Relaxed structures: Im-3m Na(100) on Pna21 BiInO3(110)

4 cells of Na(100) on 1 of BiInO3(110), with [010] along [1-10]; the film is strained by −0.5% and −2.0% in the plane and +2.1% along its normal. The learned potential PET-MAD placed the film on the substrate, for up to three pairs of terminations. DFT then relaxed up to 6 Å on each side of the interface, with the rest of the substrate held and the rest of the film rigid, and the same atoms of each slab alone.

The interface (20 Bi, 20 In, 24 Na and 60 O atoms), relaxed in r2SCAN+rVV10:
124
Lattice="8.1991 0 0 0 8.3225 0 0 0 46.08" pbc="T T F"
O 7.998 5.926 6.829
O 2.916 5.25 6.899
Bi 0.975 4.319 7.126
Bi 4.972 4.267 7.141
O 6.957 3.767 8.216
O 5.208 6.026 8.21
O 5.197 1.103 8.587
O 2.432 8.136 8.677
In 7.249 6.088 8.783
In 3.117 6.223 8.757
In 3.215 1.72 8.93
O 3.892 3.711 8.932
In 7.141 1.853 8.954
O 1.152 5.233 9.144
O 1.049 1.975 9.507
O 7.469 8.073 9.503
Bi 1.214 0.002 10.608
Bi 5.324 8.304 10.648
O 6.738 5.413 10.828
O 3.674 6.054 10.842
O 3.415 1.198 11
O 6.377 1.946 10.957
Bi 4.835 4.208 11.072
Bi 0.738 4.132 11.171
O 0.906 6.073 12.212
O 2.688 3.87 12.276
O 0.854 1.204 12.547
O 6.38 8.034 12.676
In 2.922 1.855 12.953
In 7.024 1.855 12.956
In 2.926 6.017 12.955
In 7.023 6.017 12.952
O 7.666 3.872 13.232
O 4.994 5.366 13.361
O 3.162 8.034 13.612
O 4.948 1.941 13.674
Bi 1.009 8.309 14.765
Bi 5.099 8.309 14.754
O 7.304 1.204 15.045
O 2.078 1.941 14.981
O 2.394 5.366 14.954
O 7.619 6.102 15.018
Bi 0.489 4.148 15.235
Bi 4.598 4.148 15.245
O 4.749 6.102 16.325
O 6.535 3.872 16.387
O 4.703 1.204 16.639
O 2.031 8.034 16.768
In 2.675 1.855 17.048
In 6.772 1.855 17.045
In 2.673 6.017 17.044
In 6.776 6.017 17.047
O 3.317 3.872 17.324
O 0.645 5.366 17.453
O 7.012 8.034 17.704
O 0.599 1.941 17.766
Bi 0.75 8.309 18.846
Bi 4.859 8.309 18.857
O 6.244 5.366 19.046
O 2.954 1.204 19.137
O 5.928 1.941 19.073
O 3.27 6.102 19.11
Bi 0.249 4.148 19.337
Bi 4.339 4.148 19.327
O 0.4 6.102 20.417
O 2.186 3.872 20.479
O 0.354 1.204 20.73
O 5.881 8.034 20.86
In 2.422 1.855 21.137
In 6.525 1.855 21.14
In 2.426 6.017 21.138
In 6.523 6.017 21.136
O 7.167 3.872 21.416
O 4.495 5.366 21.545
O 4.435 1.931 21.793
O 2.614 8.04 21.879
Bi 0.46 0.027 22.984
Bi 4.568 0.08 22.96
O 1.838 5.229 23.004
O 6.829 1.357 23.196
O 1.552 1.948 23.184
O 7.172 6.026 23.222
Bi 0.08 4.092 23.317
Bi 3.873 4.184 23.551
O 4.19 6.143 24.505
O 4.154 1.425 24.677
O 5.76 3.943 25.005
In 6.219 6.019 25.131
O 1.408 7.915 25.132
In 6.245 1.901 25.233
In 2.163 1.821 25.294
O 2.467 3.983 25.46
O 6.59 8.085 25.465
O 0.105 1.935 25.917
In 2.666 6.189 25.996
Na 0.462 3.972 26.794
O 7.537 5.931 26.768
Bi 0.02 8.139 26.781
Na 4.191 3.423 26.91
O 5.723 1.796 27.346
O 2.704 1.484 27.364
Bi 4.352 0.154 27.564
Na 6.554 5.704 28.766
Na 2.403 6.192 29.253
Na 2.341 1.886 29.516
Na 6.309 2.045 29.453
Na 4.426 4.4 31.415
Na 0.314 4.311 31.455
Na 6.524 6.95 33.144
Na 2.346 6.859 33.29
Na 2.412 2.373 33.531
Na 6.471 2.397 33.598
Na 0.345 0.451 35.803
Na 4.445 0.451 35.803
Na 0.345 4.612 35.803
Na 4.445 4.612 35.803
Na 2.386 2.521 37.924
Na 6.485 2.521 37.924
Na 2.386 6.682 37.924
Na 6.485 6.682 37.924
Na 0.337 0.444 40.078
Na 4.437 0.444 40.078
Na 0.337 4.605 40.078
Na 4.437 4.605 40.078

The strained slab of Im-3m Na(100) alone (24 Na atoms), relaxed in r2SCAN+rVV10:
24
Lattice="8.1991 0 0 0 8.3225 0 0 0 24" pbc="T T F"
Na 2.663 2.639 6.583
Na 6.764 2.638 6.578
Na 2.661 6.803 6.581
Na 6.76 6.8 6.576
Na 0.609 0.556 8.735
Na 4.714 0.558 8.735
Na 0.61 4.722 8.733
Na 4.715 4.721 8.733
Na 2.661 2.64 10.902
Na 6.761 2.639 10.907
Na 2.662 6.801 10.904
Na 6.761 6.798 10.909
Na 0.615 0.558 13.084
Na 4.715 0.558 13.084
Na 0.615 4.719 13.084
Na 4.715 4.719 13.084
Na 2.656 2.628 15.206
Na 6.755 2.628 15.206
Na 2.656 6.789 15.206
Na 6.755 6.789 15.206
Na 0.607 0.551 17.359
Na 4.707 0.551 17.359
Na 0.607 4.712 17.359
Na 4.707 4.712 17.359

The interface (20 Bi, 20 In, 24 Na and 60 O atoms), relaxed in r2SCAN+rVV10:
124
Lattice="8.1991 0 0 0 8.3225 0 0 0 46.08" pbc="T T F"
Bi 1.804 0.416 6.579
O 8.114 0.907 7.081
O 2.711 2.173 7.051
Bi 5.139 3.819 7.525
O 5.202 5.979 8.289
O 7.079 3.942 8.362
O 5.282 1.857 8.54
O 2.564 8.061 8.55
In 7.414 1.817 8.797
In 3.12 1.898 9.067
In 7.22 5.972 9.059
In 3.18 6.12 9.1
O 3.714 3.993 9.228
O 1.121 5.635 9.513
O 7.459 8 9.723
O 1.075 1.941 9.836
Bi 5.439 0.095 10.831
Bi 1.204 8.309 10.829
O 3.477 1.27 11.099
O 6.498 1.951 11.066
O 6.731 5.35 11.059
O 3.807 6.123 11.124
Bi 0.74 4.209 11.25
Bi 4.824 4.16 11.328
O 2.684 3.883 12.44
O 0.893 6.141 12.422
O 0.854 1.204 12.699
O 6.38 8.034 12.828
In 2.922 1.855 13.105
In 7.024 1.855 13.108
In 2.926 6.017 13.107
In 7.023 6.017 13.104
O 7.666 3.872 13.384
O 4.994 5.366 13.513
O 4.948 1.941 13.826
O 3.162 8.034 13.765
Bi 1.009 8.309 14.917
Bi 5.099 8.309 14.906
O 2.078 1.941 15.134
O 2.394 5.366 15.107
O 7.304 1.204 15.197
O 7.619 6.102 15.17
Bi 0.489 4.148 15.387
Bi 4.598 4.148 15.397
O 6.535 3.872 16.539
O 4.749 6.102 16.477
O 4.703 1.204 16.791
O 2.031 8.034 16.92
In 2.675 1.855 17.2
In 6.772 1.855 17.197
In 2.673 6.017 17.196
In 6.776 6.017 17.199
O 3.317 3.872 17.476
O 0.645 5.366 17.605
O 0.599 1.941 17.918
O 7.012 8.034 17.857
Bi 0.75 8.309 18.998
Bi 4.859 8.309 19.009
O 5.928 1.941 19.226
O 6.244 5.366 19.199
O 2.954 1.204 19.289
O 3.27 6.102 19.262
Bi 0.249 4.148 19.489
Bi 4.339 4.148 19.479
O 2.186 3.872 20.631
O 0.4 6.102 20.569
O 0.354 1.204 20.883
O 5.881 8.034 21.012
In 2.422 1.855 21.289
In 6.525 1.855 21.292
In 2.426 6.017 21.291
In 6.523 6.017 21.288
O 7.167 3.872 21.568
O 4.495 5.366 21.697
O 4.462 1.94 21.971
O 2.686 8.028 21.976
Bi 0.548 0.141 23.119
Bi 4.572 8.311 23.067
O 1.569 2.031 23.265
O 1.824 5.324 23.281
O 7.107 6.051 23.326
O 6.902 1.342 23.377
Bi 8.171 4.067 23.505
Bi 3.977 4.098 23.611
O 4.126 6.15 24.558
O 5.973 3.852 24.749
O 4.204 1.333 24.857
O 1.387 8.169 25.24
In 6.182 1.808 25.32
In 6.163 5.979 25.255
In 2.076 6.051 25.355
O 2.814 3.978 25.726
O 6.349 8.017 25.908
O 0.033 5.846 26.023
In 2.529 1.732 26.095
O 7.747 1.917 26.696
Bi 8.183 8.026 26.923
Na 7.399 4.113 27.205
Na 4.474 7.646 27.229
O 5.543 5.478 27.259
O 2.696 6.246 27.413
Bi 3.783 4.449 27.676
Na 0.864 2.11 28.81
Na 1.293 6.113 29.171
Na 6.901 8.224 30.884
Na 3.077 0.068 31.036
Na 6.838 4.082 30.975
Na 2.942 3.879 31.259
Na 0.753 1.866 33.34
Na 0.813 6.183 33.291
Na 4.931 6.138 33.482
Na 4.997 1.924 33.557
Na 2.878 4.023 35.766
Na 6.977 4.023 35.766
Na 2.878 8.184 35.766
Na 6.977 8.184 35.766
Na 0.819 1.931 37.888
Na 4.918 1.931 37.888
Na 0.819 6.093 37.888
Na 4.918 6.093 37.888
Na 2.87 4.016 40.041
Na 6.969 4.016 40.041
Na 2.87 8.177 40.041
Na 6.969 8.177 40.041

The slab of Pna21 BiInO3(110) alone (20 Bi, 20 In and 60 O atoms), relaxed in r2SCAN+rVV10:
100
Lattice="8.1991 0 0 0 8.3225 0 0 0 34.56" pbc="T T F"
Bi 1.804 0.416 6.661
O 2.711 2.173 7.134
O 8.114 0.907 7.163
Bi 5.139 3.819 7.607
O 7.079 3.942 8.445
O 5.202 5.979 8.371
O 5.282 1.857 8.623
O 2.564 8.061 8.633
In 7.414 1.817 8.88
In 3.12 1.898 9.149
In 7.22 5.972 9.141
In 3.18 6.12 9.182
O 3.714 3.993 9.311
O 1.121 5.635 9.595
O 7.459 8 9.806
O 1.075 1.941 9.919
Bi 5.439 0.095 10.914
Bi 1.204 8.309 10.912
O 6.498 1.951 11.149
O 6.731 5.35 11.142
O 3.477 1.27 11.181
O 3.807 6.123 11.207
Bi 0.74 4.209 11.333
Bi 4.824 4.16 11.41
O 2.684 3.883 12.522
O 0.893 6.141 12.504
O 0.854 1.204 12.781
O 6.38 8.034 12.91
In 2.922 1.855 13.188
In 7.024 1.855 13.19
In 2.926 6.017 13.189
In 7.023 6.017 13.186
O 7.666 3.872 13.466
O 4.994 5.366 13.595
O 3.162 8.034 13.847
O 4.948 1.941 13.909
Bi 1.009 8.309 14.999
Bi 5.099 8.309 14.989
O 2.078 1.941 15.216
O 2.394 5.366 15.189
O 7.304 1.204 15.28
O 7.619 6.102 15.253
Bi 0.489 4.148 15.469
Bi 4.598 4.148 15.48
O 6.535 3.872 16.622
O 4.749 6.102 16.56
O 4.703 1.204 16.873
O 2.031 8.034 17.002
In 2.675 1.855 17.282
In 6.772 1.855 17.279
In 2.673 6.017 17.278
In 6.776 6.017 17.281
O 3.317 3.872 17.558
O 0.645 5.366 17.687
O 7.012 8.034 17.939
O 0.599 1.941 18.001
Bi 0.75 8.309 19.081
Bi 4.859 8.309 19.091
O 5.928 1.941 19.308
O 6.244 5.366 19.281
O 3.27 6.102 19.345
O 2.954 1.204 19.372
Bi 0.249 4.148 19.572
Bi 4.339 4.148 19.561
O 2.186 3.872 20.713
O 0.4 6.102 20.652
O 0.354 1.204 20.965
O 5.881 8.034 21.094
In 2.422 1.855 21.371
In 6.525 1.855 21.374
In 2.426 6.017 21.373
In 6.523 6.017 21.37
O 7.167 3.872 21.65
O 4.495 5.366 21.779
O 2.66 8.044 22.043
O 4.456 1.967 22.052
Bi 0.515 0.004 23.15
Bi 4.593 0.054 23.226
O 1.543 1.961 23.35
O 6.822 1.195 23.418
O 1.87 5.418 23.371
O 7.045 6.109 23.417
Bi 8.106 4.251 23.636
Bi 4.147 4.151 23.653
O 4.262 6.096 24.646
O 6.087 3.84 24.751
O 4.225 1.485 24.965
O 1.628 8.153 25.238
In 6.326 1.813 25.413
In 2.162 1.951 25.371
In 2.215 6.059 25.399
In 6.139 5.987 25.655
O 2.776 3.896 25.924
O 0.07 6.017 25.947
O 6.469 8.108 26.112
O 0.144 1.813 26.183
Bi 0.208 7.977 26.952
O 5.439 5.087 27.381
O 2.642 6.341 27.413
Bi 3.556 4.585 27.881

The interface (20 Bi, 20 In, 24 Na and 60 O atoms), relaxed in r2SCAN+rVV10:
124
Lattice="8.1991 0 0 0 8.3225 0 0 0 46.08" pbc="T T F"
Bi 1.261 4.362 6.836
O 3.09 5.416 6.821
O 2.349 2.658 7.008
Bi 4.95 4.159 7.138
O 7.081 3.834 8.04
O 5.376 6.034 8.04
O 5.213 1.299 8.58
In 3.099 1.834 8.748
O 1.119 5.329 8.825
In 3.251 6.17 8.794
O 2.621 8.103 8.838
In 7.194 1.912 8.893
O 3.977 3.887 9.034
In 7.242 5.916 8.956
O 7.491 7.995 9.401
O 0.988 1.921 9.575
Bi 5.25 0.14 10.558
Bi 1.196 8.311 10.56
O 3.462 1.424 10.936
O 6.447 1.985 10.926
O 6.73 5.253 10.89
O 3.694 6.002 10.879
Bi 4.791 4.104 11.149
Bi 0.742 4.079 11.28
O 0.891 6.053 12.205
O 2.623 3.877 12.396
O 0.854 1.204 12.543
O 6.38 8.034 12.672
In 2.922 1.855 12.95
In 7.023 6.017 12.948
In 7.024 1.855 12.952
In 2.926 6.017 12.951
O 7.666 3.872 13.228
O 4.994 5.366 13.358
O 3.162 8.034 13.609
O 4.948 1.941 13.671
Bi 1.009 8.309 14.761
Bi 5.099 8.309 14.751
O 7.304 1.204 15.042
O 2.078 1.941 14.978
O 2.394 5.366 14.951
O 7.619 6.102 15.015
Bi 0.489 4.148 15.231
Bi 4.598 4.148 15.242
O 4.749 6.102 16.322
O 6.535 3.872 16.384
O 4.703 1.204 16.635
O 2.031 8.034 16.764
In 2.675 1.855 17.044
In 6.772 1.855 17.041
In 2.673 6.017 17.04
In 6.776 6.017 17.043
O 3.317 3.872 17.32
O 0.645 5.366 17.449
O 7.012 8.034 17.701
O 0.599 1.941 17.763
Bi 0.75 8.309 18.843
Bi 4.859 8.309 18.853
O 6.244 5.366 19.043
O 2.954 1.204 19.134
O 5.928 1.941 19.07
O 3.27 6.102 19.107
Bi 0.249 4.148 19.334
Bi 4.339 4.148 19.323
O 0.4 6.102 20.414
O 2.186 3.872 20.476
O 0.354 1.204 20.727
O 5.881 8.034 20.856
In 2.422 1.855 21.133
In 6.525 1.855 21.136
In 2.426 6.017 21.135
In 6.523 6.017 21.132
O 7.167 3.872 21.412
O 4.495 5.366 21.541
O 4.443 1.916 21.78
O 2.637 8.036 21.839
Bi 0.482 0.029 22.92
Bi 4.566 0.046 22.936
O 1.543 1.95 23.149
O 1.791 5.366 23.108
O 6.836 1.306 23.172
O 7.056 6.008 23.206
Bi 0.013 4.139 23.355
Bi 4.027 4.094 23.57
O 4.179 6.082 24.523
O 4.209 1.496 24.618
O 5.824 3.876 25.017
O 1.469 8.064 24.95
In 6.277 1.775 25.166
In 6.208 6.036 25.196
In 2.17 1.808 25.281
In 2.165 6.02 25.296
O 2.543 3.911 25.389
O 6.557 8.047 25.644
O 0.026 5.847 25.945
O 0.043 1.885 25.963
Bi 0.183 8.027 26.807
Na 0.25 3.851 26.943
Na 4.123 3.449 26.962
O 2.683 1.531 27.331
O 2.337 6.722 27.28
Bi 3.9 8.112 27.913
Na 5.852 5.664 29.102
Na 1.77 5.758 29.188
Na 2.15 2.083 29.454
Na 6.79 2.644 30.207
Na 3.455 7.712 31.237
Na 7.468 7.657 31.165
Na 0.969 4.931 32.634
Na 5.113 5.072 32.867
Na 1.071 1.362 33.184
Na 5.215 1.368 33.299
Na 3.086 3.269 35.393
Na 7.186 3.269 35.393
Na 3.086 7.431 35.393
Na 7.186 7.431 35.393
Na 1.027 1.178 37.515
Na 5.127 1.178 37.515
Na 1.027 5.339 37.515
Na 5.127 5.339 37.515
Na 3.078 3.262 39.668
Na 7.178 3.262 39.668
Na 3.078 7.424 39.668
Na 7.178 7.424 39.668
